Relaxed point defects in Ti7Ta5Pd16 (P4/mmm)

Each is one defect in a periodic cell, named by the atoms that it adds and removes. Nearby atoms may have rearranged, and its site needn't be the most stable one. Unless it was free, the lattice is the bulk crystal's, which may come from another functional.

One interstitial C atom (CPd64Ta20Ti28), relaxed in r2SCAN with the lattice free:
113
Lattice="-6.5051 0 0 -6.5051 6.5051 0 16.2628 -16.2628 -41.7799" pbc="T T T"
Ta 8.13 -11.389 -40.131
Ta 14.635 -14.641 -40.043
Ta 11.383 -11.389 -40.043
Ta 11.383 -14.641 -39.769
Pd 6.558 -12.961 -38.641
Pd 9.702 -12.961 -38.641
Pd 6.558 -9.816 -38.641
Pd 9.702 -9.816 -38.641
Pd 8.13 -11.389 -36.968
Pd 11.383 -11.389 -37.013
Pd 4.878 -8.136 -36.996
Pd 8.13 -8.136 -37.013
Ti 9.755 -13.014 -35.614
Ti 13.01 -13.014 -35.614
Ti 6.505 -9.764 -35.614
Ti 9.755 -9.764 -35.614
Pd 8.13 -11.389 -34.254
Pd 11.383 -11.389 -34.279
Pd 4.878 -8.136 -34.269
Pd 8.13 -8.136 -34.279
Pd 6.501 -9.759 -32.667
Pd 9.76 -9.759 -32.667
Pd 3.254 -6.513 -32.667
Pd 6.501 -6.513 -32.667
Ti 8.13 -11.389 -31.31
Ti 11.383 -11.389 -31.303
Ti 4.878 -8.136 -31.298
Ti 8.13 -8.136 -31.303
Pd 6.506 -9.764 -29.942
Pd 9.755 -9.764 -29.942
Pd 3.249 -6.508 -29.942
Pd 6.506 -6.508 -29.942
Pd 4.878 -8.136 -28.338
Pd 8.13 -8.136 -28.336
Pd 1.625 -4.883 -28.334
Pd 4.878 -4.883 -28.336
Ti 6.504 -9.762 -26.988
Ti 9.757 -9.762 -26.988
Ti 3.251 -6.51 -26.988
Ti 6.504 -6.51 -26.988
Pd 4.878 -8.136 -25.608
Pd 8.13 -8.136 -25.607
Pd 1.625 -4.883 -25.606
Pd 4.878 -4.883 -25.607
Pd 3.252 -6.51 -23.997
Pd 6.503 -6.51 -23.997
Pd -0.002 -3.257 -23.997
Pd 3.252 -3.257 -23.997
Ta 4.878 -8.136 -22.593
Ta 8.13 -8.136 -22.593
Ta 1.625 -4.883 -22.594
Ta 4.878 -4.883 -22.593
Ta 3.251 -6.51 -20.893
Ta 6.504 -6.51 -20.893
Ta -0.001 -3.257 -20.893
Ta 3.251 -3.257 -20.893
Ta 1.625 -4.883 -19.193
Ta 4.878 -4.883 -19.193
Ta -1.628 -1.631 -19.192
Ta 1.625 -1.631 -19.193
Pd 3.251 -6.509 -17.789
Pd 6.504 -6.509 -17.789
Pd -0.001 -3.258 -17.789
Pd 3.251 -3.258 -17.789
Pd 1.625 -4.883 -16.178
Pd 4.878 -4.883 -16.179
Pd -1.628 -1.631 -16.18
Pd 1.625 -1.631 -16.179
Ti -0.001 -3.257 -14.798
Ti 3.251 -3.257 -14.798
Ti -3.254 -0.004 -14.798
Ti -0.001 -0.004 -14.798
Pd -1.628 -1.631 -13.452
Pd 1.625 -4.883 -13.447
Pd 4.878 -4.883 -13.45
Pd 1.625 -1.631 -13.45
Pd -0.003 -3.255 -11.844
Pd 3.253 -3.255 -11.844
Pd -3.252 -0.006 -11.844
Pd -0.003 -0.006 -11.844
Ti -1.628 -1.631 -10.476
Ti 1.625 -1.631 -10.483
Ti -4.88 1.622 -10.488
Ti -1.628 1.622 -10.483
Pd 0.002 -3.26 -9.119
Pd 3.248 -3.26 -9.119
Pd -3.257 -0.001 -9.119
Pd 0.002 -0.001 -9.119
Pd -1.628 -1.631 -7.532
Pd 1.625 -1.631 -7.507
Pd -4.88 1.622 -7.517
Pd -1.628 1.622 -7.507
Ti -3.253 -0.006 -6.172
Ti -0.003 -0.006 -6.172
Ti -6.508 3.249 -6.172
Ti -3.253 3.249 -6.172
Pd -1.628 -1.631 -4.818
Pd 1.625 -1.631 -4.772
Pd -4.88 1.622 -4.79
Pd -1.628 1.622 -4.772
Pd -3.2 -0.059 -3.145
Pd -0.055 -0.059 -3.145
Pd -9.705 3.302 -3.145
Pd -6.56 3.302 -3.145
Ta -4.88 1.622 -2.017
Ta -1.628 1.622 -1.743
Ta -8.133 4.874 -1.655
Ta -4.88 4.874 -1.743
Ti -6.416 0.086 -0.003
Ti -3.344 0.086 -0.003
C -4.88 1.622 -0.003
Ti -6.416 3.158 -0.003
Ti -3.344 3.158 -0.003
